Relaxed structures from a DFT study of these cases:
- tricarbonyl(trimethylenemethane)ruthenium adsorbed on a full inhibitor layer of butanethiol (bound by BuSH → C4H9S* + ½ H2; 5.4 per nm²) on bare Pt(111)
- the reaction Ru(tmm)(CO)3 → Ru(tmm)(CO)2* + CO* (Ru(tmm)(CO)3 = tricarbonyl(trimethylenemethane)ruthenium) at a full inhibitor layer of butanethiol (bound by BuSH → C4H9S* + ½ H2; 5.4 per nm²) on bare Pt(111)
- the reaction Ru(tmm)(CO)3 → C7H5O3Ru* + H* (by C-H scission; Ru(tmm)(CO)3 = tricarbonyl(trimethylenemethane)ruthenium) at a full inhibitor layer of butanethiol (bound by BuSH → C4H9S* + ½ H2; 5.4 per nm²) on bare Pt(111)
- the reaction [C4H9S]* + Ru(tmm)(CO)3 → [C4H9S]Ru(tmm)(CO)2* + CO (Ru(tmm)(CO)3 = tricarbonyl(trimethylenemethane)ruthenium) at a full inhibitor layer of butanethiol (bound by BuSH → C4H9S* + ½ H2; 5.4 per nm²) on bare Pt(111)
- tricarbonyl(trimethylenemethane)ruthenium adsorbed on a full inhibitor layer of butanethiol (bound by BuSH → C4H9S* + ½ H2; 5.4 per nm²), less one molecule per cell, on bare Pt(111)
- the reaction Ru(tmm)(CO)3 → Ru(tmm)(CO)2* + CO* (Ru(tmm)(CO)3 = tricarbonyl(trimethylenemethane)ruthenium) at a full inhibitor layer of butanethiol (bound by BuSH → C4H9S* + ½ H2; 5.4 per nm²), less one molecule per cell, on bare Pt(111)
- the reaction Ru(tmm)(CO)3 → C7H5O3Ru* + H* (by C-H scission; Ru(tmm)(CO)3 = tricarbonyl(trimethylenemethane)ruthenium) at a full inhibitor layer of butanethiol (bound by BuSH → C4H9S* + ½ H2; 5.4 per nm²), less one molecule per cell, on bare Pt(111)
- the reaction [C4H9S]* + Ru(tmm)(CO)3 → [C4H9S]Ru(tmm)(CO)2* + CO (Ru(tmm)(CO)3 = tricarbonyl(trimethylenemethane)ruthenium) at a full inhibitor layer of butanethiol (bound by BuSH → C4H9S* + ½ H2; 5.4 per nm²), less one molecule per cell, on bare Pt(111)

They can include metastable forms and reference structures, such as a clean host or a free molecule. Learned potentials proposed many of the starting structures, and made any amorphous part.

A slab (C43H87O3Pt100RuS9), relaxed in r2SCAN+rVV10 with the first 50 atoms held:
243
Lattice="13.878 0 0 -6.939 12.0187 0 0 0 32.5" pbc="T T F"
Pt 0 1.602 6
Pt 2.776 1.602 6
Pt 5.551 1.602 6
Pt 8.327 1.602 6
Pt 11.102 1.602 6
Pt -1.388 4.006 6
Pt 1.388 4.006 6
Pt 4.163 4.006 6
Pt 6.939 4.006 6
Pt 9.715 4.006 6
Pt -2.776 6.41 6
Pt 0 6.41 6
Pt 2.776 6.41 6
Pt 5.551 6.41 6
Pt 8.327 6.41 6
Pt -4.163 8.814 6
Pt -1.388 8.814 6
Pt 1.388 8.814 6
Pt 4.163 8.814 6
Pt 6.939 8.814 6
Pt -5.551 11.217 6
Pt -2.776 11.217 6
Pt 0 11.217 6
Pt 2.776 11.217 6
Pt 5.551 11.217 6
Pt 1.388 0.801 8.266
Pt 4.163 0.801 8.266
Pt 6.939 0.801 8.266
Pt 9.715 0.801 8.266
Pt 12.49 0.801 8.266
Pt 0 3.205 8.266
Pt 2.776 3.205 8.266
Pt 5.551 3.205 8.266
Pt 8.327 3.205 8.266
Pt 11.102 3.205 8.266
Pt -1.388 5.609 8.266
Pt 1.388 5.609 8.266
Pt 4.163 5.609 8.266
Pt 6.939 5.609 8.266
Pt 9.715 5.609 8.266
Pt -2.776 8.012 8.266
Pt 0 8.012 8.266
Pt 2.776 8.012 8.266
Pt 5.551 8.012 8.266
Pt 8.327 8.012 8.266
Pt -4.163 10.416 8.266
Pt -1.388 10.416 8.266
Pt 1.388 10.416 8.266
Pt 4.163 10.416 8.266
Pt 6.939 10.416 8.266
Pt 2.78 0.003 10.492
Pt -1.358 2.369 10.468
Pt 4.16 2.388 10.474
Pt 6.998 2.401 10.548
Pt -2.758 4.801 10.493
Pt 0.043 4.782 10.47
Pt 2.787 4.81 10.51
Pt 5.572 4.812 10.495
Pt 8.34 4.779 10.505
Pt -4.156 7.2 10.488
Pt 1.438 7.203 10.472
Pt 6.909 7.22 10.522
Pt -0.002 9.569 10.491
Pt 8.313 9.585 10.508
Pt -1.376 11.969 10.496
Pt 1.375 11.972 10.546
Pt 4.168 11.976 10.519
Pt 6.931 12.002 10.507
Pt 9.719 2.417 10.556
Pt -1.42 7.231 10.582
Pt -2.812 9.618 10.609
Pt 2.851 9.63 10.585
Pt 1.414 2.396 10.678
Pt 4.19 7.214 10.685
Pt 5.579 9.609 10.739
Pt 5.58 1.571 12.666
Pt 11.124 1.58 12.698
Pt -1.314 3.951 12.684
Pt 4.175 3.951 12.699
Pt 0.054 6.347 12.71
Pt 8.353 6.313 12.666
Pt 1.437 8.743 12.7
Pt -5.538 11.187 12.702
Pt -4.073 8.768 12.831
Pt -0.039 11.099 12.837
Pt -2.808 11.184 12.843
Pt 0.057 1.599 12.882
Pt 2.783 1.597 12.935
Pt 8.321 1.563 12.89
Pt 6.96 3.911 12.852
Pt 9.792 3.919 12.912
Pt -2.666 6.344 12.861
Pt 2.858 6.405 12.899
Pt 5.584 6.392 12.943
Pt -1.331 8.665 12.927
Pt 2.784 11.158 12.922
Pt 1.427 3.936 12.952
Pt 6.944 8.832 12.957
Pt 5.574 11.153 12.983
Pt 4.176 8.791 13.134
S 12.825 0.696 14.632
S 1.693 5.462 14.643
S 8.448 8.191 14.556
S 8.764 0.269 14.71
S 3.49 0.373 14.724
S 6.017 4.898 14.666
S 10.404 5.25 14.697
S -0.839 9.947 14.754
H 5.792 1.052 15.131
H 0.993 8.392 15.066
H -1.754 3.628 15.314
S 3.806 8.798 15.364
H 10.267 1.984 15.53
H 3.521 4.144 15.546
H 4.609 2.262 15.649
H -1.273 5.3 15.649
H -4.36 10.097 15.636
C 4.848 1.195 15.668
C -2.097 4.584 15.726
C 0.532 9.17 15.684
H -6.203 11.454 15.685
H 8.085 4.462 15.788
H 5.864 7.633 15.814
H 1.279 9.952 15.838
C 0.134 0.291 15.986
C 9.848 1.069 15.951
C 2.861 4.906 15.959
C 7.251 5.125 16.021
H 7.621 6.152 16.006
C -4.892 9.218 16.001
H 6.049 9.376 15.988
H 10.657 0.356 16.125
H 0.794 1.161 16.056
H 3.453 5.803 16.177
C 5.388 8.534 16.21
H -3.15 8 16.309
H 8.08 9.521 16.53
H -0.649 7.769 16.811
H 1.61 3.464 16.945
C -4.025 8.332 16.88
H 8.217 1.989 17.028
C 0.048 8.595 17.004
C 4.937 0.673 17.093
H 9.294 7.425 17.143
H -1.605 11.67 17.088
C 9.053 1.306 17.228
H 10.432 3.743 17.17
H 6.102 3.756 17.203
C 2.079 4.431 17.168
C 11.271 4.447 17.152
H 5.698 11.168 17.195
C 13.22 0.075 17.266
C 6.572 4.741 17.326
H 1.787 7.362 17.255
H 0.824 11.604 17.258
H 12.487 0.884 17.372
H 1.258 5.128 17.366
H -3.01 5.41 17.491
H 5.753 5.438 17.543
H -3.984 11.963 17.477
H 5.685 1.291 17.608
H -0.51 9.355 17.568
H 3.124 1.667 17.698
C 5.146 8.4 17.707
H -1.09 3.042 17.757
C 1.228 8.102 17.838
C 8.542 0.028 17.886
C 3.628 0.709 17.873
H 9.716 1.824 17.935
H 4.531 7.51 17.897
H -2.862 9.824 17.896
H 2.42 11.316 17.92
H 7.099 7.555 17.989
H 1.922 8.934 17.994
C -1.524 3.983 18.118
H -0.706 4.71 18.109
H 4.563 9.253 18.074
H 3.805 3.675 18.226
C -3.577 9.038 18.156
H 8.376 4.035 18.263
C 2.942 4.321 18.423
H 6.991 9.25 18.406
H -5.974 11.278 18.434
C 0.215 0.054 18.514
C 7.528 4.68 18.514
C 6.458 8.297 18.479
H 0.78 0.992 18.564
H -4.433 9.542 18.62
H 3.356 5.311 18.657
H 7.949 5.673 18.706
H -2.123 7.528 18.71
H 0.131 6.671 19.054
C 0.812 7.518 19.179
C -2.96 8.068 19.155
C 7.997 0.264 19.286
H 7.189 0.999 19.276
C 3.841 0.498 19.365
H 1.718 2.819 19.393
C -2.044 3.813 19.539
H -3.698 7.327 19.477
H 6.464 3.138 19.599
H 11.03 3.073 19.58
C 2.157 3.795 19.616
H -2.554 11.587 19.554
H 1.677 7.164 19.745
H 0.661 11.363 19.721
H 4.427 1.315 19.795
C 6.835 4.154 19.764
H 0.292 8.262 19.791
H 5.769 10.957 19.751
C 6.332 11.892 19.783
H 2.894 0.447 19.906
H 12.549 0.687 19.896
H 1.337 4.472 19.873
H -2.446 4.756 19.92
C 6.276 7.928 19.943
H 8.777 0.64 19.955
H 5.975 4.771 20.033
H 5.751 6.975 20.04
H -2.59 8.581 20.046
O 3.144 10.057 20.123
H -1.253 3.487 20.218
H 2.789 3.684 20.497
H 7.236 7.835 20.456
H 5.689 8.681 20.473
H 7.511 4.126 20.622
H 6.965 11.877 20.673
C 3.064 9.475 21.105
O 3.869 5.82 21.751
C 3.522 6.847 22.119
O -0.005 8.063 22.843
C 1.124 8.245 22.811
Ru 3.011 8.565 22.781
H 5.432 10.07 22.947
C 5.045 9.203 23.47
H 5.737 8.382 23.605
H 3.379 11.285 23.571
C 3.037 10.392 24.081
C 3.993 9.385 24.421
H 2.155 10.505 24.699
C 3.439 8.177 24.949
H 4.096 7.335 25.124
H 2.565 8.241 25.586

A slab (C43H87O3Pt100RuS9), relaxed in r2SCAN+rVV10 with the first 50 atoms held:
243
Lattice="13.878 0 0 -6.939 12.0187 0 0 0 32.5" pbc="T T F"
Pt 0 1.602 6
Pt 2.776 1.602 6
Pt 5.551 1.602 6
Pt 8.327 1.602 6
Pt 11.102 1.602 6
Pt -1.388 4.006 6
Pt 1.388 4.006 6
Pt 4.163 4.006 6
Pt 6.939 4.006 6
Pt 9.715 4.006 6
Pt -2.776 6.41 6
Pt 0 6.41 6
Pt 2.776 6.41 6
Pt 5.551 6.41 6
Pt 8.327 6.41 6
Pt -4.163 8.814 6
Pt -1.388 8.814 6
Pt 1.388 8.814 6
Pt 4.163 8.814 6
Pt 6.939 8.814 6
Pt -5.551 11.217 6
Pt -2.776 11.217 6
Pt 0 11.217 6
Pt 2.776 11.217 6
Pt 5.551 11.217 6
Pt 1.388 0.801 8.266
Pt 4.163 0.801 8.266
Pt 6.939 0.801 8.266
Pt 9.715 0.801 8.266
Pt 12.49 0.801 8.266
Pt 0 3.205 8.266
Pt 2.776 3.205 8.266
Pt 5.551 3.205 8.266
Pt 8.327 3.205 8.266
Pt 11.102 3.205 8.266
Pt -1.388 5.609 8.266
Pt 1.388 5.609 8.266
Pt 4.163 5.609 8.266
Pt 6.939 5.609 8.266
Pt 9.715 5.609 8.266
Pt -2.776 8.012 8.266
Pt 0 8.012 8.266
Pt 2.776 8.012 8.266
Pt 5.551 8.012 8.266
Pt 8.327 8.012 8.266
Pt -4.163 10.416 8.266
Pt -1.388 10.416 8.266
Pt 1.388 10.416 8.266
Pt 4.163 10.416 8.266
Pt 6.939 10.416 8.266
Pt 2.782 0.002 10.493
Pt -1.351 2.364 10.471
Pt 4.162 2.384 10.468
Pt 9.727 2.412 10.549
Pt -2.751 4.802 10.493
Pt 0.04 4.777 10.47
Pt 2.783 4.802 10.502
Pt 5.583 4.802 10.49
Pt 8.352 4.782 10.496
Pt -4.148 7.211 10.487
Pt 1.432 7.205 10.476
Pt 6.908 7.225 10.515
Pt 0.005 9.567 10.495
Pt 8.311 9.583 10.51
Pt -1.37 11.967 10.486
Pt 1.385 11.96 10.549
Pt 4.172 11.967 10.521
Pt 6.932 11.993 10.511
Pt 7.013 2.401 10.551
Pt -1.419 7.23 10.586
Pt 4.182 7.207 10.644
Pt -2.807 9.623 10.612
Pt 2.852 9.632 10.617
Pt 1.415 2.384 10.687
Pt 5.573 9.601 10.764
Pt 5.6 1.57 12.644
Pt 8.359 6.337 12.644
Pt 11.141 1.57 12.687
Pt -1.317 3.943 12.693
Pt 4.193 3.939 12.685
Pt 0.051 6.334 12.716
Pt 1.443 8.731 12.726
Pt -5.522 11.19 12.701
Pt -4.063 8.791 12.84
Pt 0.008 11.102 12.832
Pt -2.792 11.208 12.844
Pt 8.338 1.533 12.881
Pt 0.064 1.599 12.904
Pt 2.794 1.605 12.943
Pt 1.425 3.934 12.941
Pt 7.006 3.904 12.864
Pt 9.795 3.911 12.89
Pt -2.668 6.343 12.873
Pt 2.845 6.376 12.871
Pt 5.581 6.385 12.884
Pt -1.32 8.66 12.915
Pt 6.951 8.83 12.985
Pt 2.821 11.146 12.985
Pt 5.588 11.157 13
Pt 4.182 8.769 13.134
S 6.024 4.953 14.613
S 8.482 8.218 14.579
S 12.911 0.641 14.678
S 10.367 5.226 14.691
S 1.713 5.41 14.662
S -0.89 10.001 14.692
S 8.823 0.329 14.76
S 3.616 0.459 14.751
H 5.966 0.853 15.22
H 1.139 8.739 15.203
H 5.013 2.345 15.271
S 3.817 8.308 15.319
H -5.806 11.667 15.322
H 11.822 3.443 15.464
H -1.252 5.02 15.531
C 5.04 1.301 15.591
H 9.586 2.429 15.59
H 3.063 3.701 15.73
C -2.185 4.492 15.745
H 3.849 5.295 15.709
H 8.039 5.827 15.678
H 10.851 1.204 15.788
C 0.374 9.266 15.779
H -4.126 9.915 15.771
C 0.29 0.07 15.871
C 9.785 1.404 15.909
C 2.916 4.769 15.911
H 6.032 8.998 15.944
C 7.04 5.555 16.013
C -4.925 9.23 16.063
H 0.858 10.129 16.246
H 4.85 10.291 16.207
H 1.365 1.886 16.269
H 6.515 6.459 16.348
C 5.028 9.217 16.319
H -0.399 7.361 16.405
H 8.077 9.801 16.362
H 6.727 11.295 16.432
C 0.707 1.19 16.804
H 7.694 3.653 16.764
H -3.7 7.626 16.811
C -0.29 8.372 16.817
H -1.306 8.731 17.031
C 4.949 1.186 17.105
H -0.176 1.762 17.108
C 7.057 4.485 17.092
H 6.049 4.073 17.212
C -2.618 4.65 17.195
C -4.52 8.263 17.162
H 2.439 11 17.197
H -2.318 11.083 17.174
C 9.321 1.134 17.331
H 10.238 4.265 17.313
C 2.422 5.087 17.308
H 2.07 6.124 17.332
H -0.644 11.558 17.332
H 8.23 1.239 17.394
H 3.957 1.503 17.443
H -2.659 5.715 17.45
H 8.517 7.591 17.366
H 5.659 1.909 17.528
H 1.563 4.456 17.567
C -1.661 11.822 17.646
H 2.311 0.116 17.757
H 4.933 7.681 17.818
C 4.866 8.775 17.767
H 3.893 11.722 17.839
H 12.16 2.855 17.933
H 1.545 8.073 17.902
C 2.801 11.789 17.866
H 9.744 1.916 17.978
H -0.665 4.252 18.004
C 1.394 0.639 18.051
H 4.374 5.558 18.054
C 0.506 8.345 18.119
H 3.859 9.034 18.117
C -1.698 3.923 18.166
H 3.911 3.894 18.322
C 3.53 4.922 18.345
H 8.56 5.392 18.348
H 6.906 9.107 18.346
H -3.141 9.443 18.322
C 7.535 5.019 18.439
C -4.118 8.969 18.455
H 0.541 9.362 18.527
H -6.193 11.901 18.506
H 5.85 10.476 18.637
H 2.377 2.475 18.658
H 6.92 5.886 18.714
C 5.906 9.384 18.697
H -4.821 9.783 18.666
H -0.094 6.369 18.774
C 1.701 1.725 19.071
C -0.093 7.397 19.146
C -1.777 11.744 19.162
H 8.06 3.09 19.284
C 2.293 11.549 19.279
H 1.2 11.552 19.306
O 12.343 0.839 19.395
H 0.785 2.244 19.369
H -3.433 7.155 19.429
H -1.129 7.671 19.365
C 7.458 3.967 19.538
H -1.473 10.766 19.542
H -2.806 11.921 19.486
H 5.793 0.48 19.641
C -2.099 4.14 19.618
C -4.08 8.011 19.639
H 6.427 3.627 19.678
H 2.632 10.591 19.68
H 10.77 3.761 19.807
C 3.075 5.283 19.751
H 2.762 6.33 19.797
H -2.093 5.203 19.872
H 8.8 7.619 19.853
H 9.572 0.318 19.959
H 2.173 1.319 19.97
H 2.222 4.671 20.058
H 0.462 7.41 20.087
C 5.729 8.937 20.142
H 5.819 7.85 20.228
H -1.417 3.634 20.306
C 12.263 0.819 20.537
H 7.817 4.353 20.494
H 3.873 5.139 20.482
H -3.707 8.499 20.542
H 4.741 9.213 20.519
H 6.476 9.388 20.8
H 0.795 2.148 21.922
H -6.04 11.705 21.865
Ru 12.211 0.794 22.44
C 10.901 2.177 22.638
C 4.064 11.336 22.611
O 3.358 10.445 22.734
C -6.693 11.683 22.73
C 0.143 2.074 22.784
O 10.145 3.025 22.763
H 7.056 10.719 23.206
H -0.07 3 23.303
C 0.111 0.848 23.521
C 12.992 0.783 24.544
H 12.759 1.68 25.103
H 5.898 11.863 25.061

A slab (C36H81Pt100S9), relaxed in r2SCAN+rVV10 with the first 50 atoms held:
226
Lattice="13.878 0 0 -6.939 12.0187 0 0 0 27.5" pbc="T T F"
Pt 0 1.602 6
Pt 2.776 1.602 6
Pt 5.551 1.602 6
Pt 8.327 1.602 6
Pt 11.102 1.602 6
Pt -1.388 4.006 6
Pt 1.388 4.006 6
Pt 4.163 4.006 6
Pt 6.939 4.006 6
Pt 9.715 4.006 6
Pt -2.776 6.41 6
Pt 0 6.41 6
Pt 2.776 6.41 6
Pt 5.551 6.41 6
Pt 8.327 6.41 6
Pt -4.163 8.814 6
Pt -1.388 8.814 6
Pt 1.388 8.814 6
Pt 4.163 8.814 6
Pt 6.939 8.814 6
Pt -5.551 11.217 6
Pt -2.776 11.217 6
Pt 0 11.217 6
Pt 2.776 11.217 6
Pt 5.551 11.217 6
Pt 1.388 0.801 8.266
Pt 4.163 0.801 8.266
Pt 6.939 0.801 8.266
Pt 9.715 0.801 8.266
Pt 12.49 0.801 8.266
Pt 0 3.205 8.266
Pt 2.776 3.205 8.266
Pt 5.551 3.205 8.266
Pt 8.327 3.205 8.266
Pt 11.102 3.205 8.266
Pt -1.388 5.609 8.266
Pt 1.388 5.609 8.266
Pt 4.163 5.609 8.266
Pt 6.939 5.609 8.266
Pt 9.715 5.609 8.266
Pt -2.776 8.012 8.266
Pt 0 8.012 8.266
Pt 2.776 8.012 8.266
Pt 5.551 8.012 8.266
Pt 8.327 8.012 8.266
Pt -4.163 10.416 8.266
Pt -1.388 10.416 8.266
Pt 1.388 10.416 8.266
Pt 4.163 10.416 8.266
Pt 6.939 10.416 8.266
Pt 2.782 0 10.493
Pt -1.354 2.366 10.469
Pt 4.16 2.383 10.468
Pt 9.724 2.414 10.546
Pt -2.752 4.805 10.493
Pt 0.039 4.781 10.47
Pt 2.781 4.804 10.502
Pt 5.581 4.803 10.49
Pt 8.35 4.783 10.498
Pt -4.145 7.211 10.487
Pt 1.433 7.207 10.479
Pt 6.909 7.224 10.516
Pt 0.009 9.568 10.498
Pt 8.313 9.583 10.51
Pt -1.369 11.967 10.488
Pt 1.387 11.96 10.547
Pt 4.172 11.968 10.52
Pt 6.93 11.993 10.51
Pt 7.009 2.402 10.551
Pt -1.415 7.234 10.59
Pt 4.181 7.207 10.646
Pt -2.803 9.624 10.613
Pt 2.854 9.631 10.623
Pt 1.411 2.382 10.68
Pt 5.576 9.6 10.761
Pt 5.593 1.573 12.649
Pt 8.363 6.34 12.646
Pt 11.133 1.576 12.685
Pt -1.321 3.946 12.691
Pt 4.188 3.938 12.682
Pt 0.054 6.34 12.721
Pt 1.449 8.732 12.736
Pt -5.525 11.191 12.702
Pt -4.063 8.791 12.837
Pt 0.012 11.11 12.831
Pt -2.793 11.208 12.847
Pt 8.331 1.538 12.874
Pt 0.055 1.6 12.899
Pt 2.786 1.603 12.939
Pt 1.421 3.933 12.927
Pt 6.999 3.908 12.866
Pt 9.791 3.918 12.889
Pt -2.661 6.348 12.875
Pt 2.851 6.376 12.881
Pt 5.585 6.386 12.884
Pt -1.312 8.666 12.926
Pt 6.956 8.831 12.986
Pt 2.823 11.148 12.984
Pt 5.586 11.153 12.994
Pt 4.188 8.767 13.141
S 6.03 4.965 14.619
S 8.491 8.211 14.582
S 12.88 0.643 14.666
S 10.378 5.229 14.692
S 1.7 5.394 14.656
S -0.876 10.02 14.696
S 8.825 0.344 14.756
S 3.59 0.452 14.751
H 5.93 0.865 15.247
H 1.213 8.866 15.246
H 4.963 2.35 15.284
S 3.878 8.291 15.332
H -5.823 11.72 15.333
H 11.804 3.423 15.457
C 4.996 1.307 15.606
H 9.501 2.478 15.572
H -1.251 4.989 15.557
H 3.853 4.966 15.62
H 8.053 5.826 15.679
H 10.819 1.31 15.778
C -2.192 4.469 15.753
C 0.388 9.313 15.806
H -3.935 9.719 15.793
C 0.26 0.105 15.875
C 9.746 1.465 15.899
H 2.761 3.589 15.858
C 2.845 4.677 15.917
H 6.047 9.144 15.921
C 7.054 5.554 16.015
C -4.86 9.206 16.064
H 4.776 10.344 16.209
H 1.315 1.933 16.252
H -0.284 7.336 16.308
C 5.036 9.286 16.315
H -5.629 9.945 16.273
H 0.79 10.183 16.337
H 6.533 6.457 16.355
H 6.713 11.326 16.442
C 0.643 1.253 16.789
H 7.734 3.662 16.773
C -0.272 8.333 16.767
H -4.033 7.418 16.935
H -1.323 8.612 16.925
H -0.25 1.835 17.04
C 4.883 1.193 17.118
C 7.069 4.476 17.087
H 6.069 4.038 17.177
C -2.648 4.612 17.199
H 2.288 6.307 17.184
C -4.689 8.246 17.229
H -2.445 11.099 17.203
H 2.639 11.068 17.188
C 9.289 1.179 17.32
H 10.178 4.31 17.278
C 2.492 5.235 17.283
H 8.191 1.18 17.366
H 3.893 1.532 17.445
H -0.758 11.528 17.351
H 5.603 1.901 17.55
H -2.61 5.67 17.488
H 8.219 7.796 17.471
H 1.571 4.772 17.658
C -1.766 11.822 17.666
H 2.203 0.199 17.83
H 5.157 7.753 17.812
C 4.936 8.827 17.763
H 11.938 2.724 17.926
H 4.511 5.566 17.896
C 2.89 11.886 17.873
H 3.986 11.94 17.886
H 9.622 2.006 17.961
H -0.761 4.015 18.05
H 1.501 8.101 17.966
C 1.29 0.751 18.077
C 0.434 8.3 18.118
H 3.901 8.937 18.112
C -1.825 3.785 18.177
C 3.626 5.052 18.286
H -3.098 9.248 18.273
H 6.895 9.517 18.316
H 3.9 3.992 18.356
H 8.517 5.389 18.405
C 7.491 5.01 18.453
C -4.123 8.924 18.474
H 0.618 0.029 18.554
H 2.256 2.622 18.602
H -0.094 6.265 18.635
H 0.375 9.298 18.569
H 6.862 5.874 18.704
C 5.874 9.568 18.709
H -4.691 9.836 18.692
H 5.607 10.63 18.732
C 1.593 1.88 19.052
C -0.171 7.27 19.059
H -1.232 7.478 19.227
C -1.876 11.758 19.182
H 0.674 2.398 19.342
H 7.979 3.08 19.318
H 1.272 11.51 19.262
C 2.363 11.581 19.267
C 7.368 3.957 19.546
H -3.613 7.07 19.478
H -2.896 11.974 19.511
H 6.332 3.618 19.64
C -2.245 4.019 19.621
H 3.039 6.661 19.608
H -1.607 10.77 19.566
H 5.724 0.472 19.653
C 3.277 5.595 19.664
C -4.15 7.999 19.684
H 2.755 10.637 19.652
H 10.568 3.808 19.757
H -2.077 5.059 19.913
H 8.701 7.731 19.945
H 9.577 0.352 19.973
H 2.072 1.515 19.963
H 0.327 7.26 20.031
H 2.404 5.083 20.078
H 6.121 7.94 20.116
C 5.84 8.996 20.12
H -1.688 3.385 20.313
H 4.103 5.473 20.367
H 7.683 4.344 20.517
H 4.836 9.065 20.547
H -3.691 8.465 20.558
H 6.524 9.523 20.787
